Relaxed crystal structures

Sb4SiSe7 (P-3m1), relaxed in HSE06+D3:
{"group": "P-3m1", "cell": {"a": 3.932, "c": 21.782}, "sites": [["Si", "1a", 0, 0, 0], ["Sb", "2d", "1/3", "2/3", 0.1542], ["Sb", "2d", "1/3", "2/3", 0.4145], ["Se", "1b", 0, 0, 0.5], ["Se", "2c", 0, 0, 0.2254], ["Se", "2d", "1/3", "2/3", 0.657], ["Se", "2d", "1/3", "2/3", 0.9331]]}

SnSb4Se7 (P-3m1), relaxed in HSE06+D3:
{"group": "P-3m1", "cell": {"a": 4, "c": 22.112}, "sites": [["Sn", "1a", 0, 0, 0], ["Sb", "2d", "1/3", "2/3", 0.165], ["Sb", "2d", "1/3", "2/3", 0.4169], ["Se", "1b", 0, 0, 0.5], ["Se", "2c", 0, 0, 0.2333], ["Se", "2d", "1/3", "2/3", 0.6521], ["Se", "2d", "1/3", "2/3", 0.9191]]}
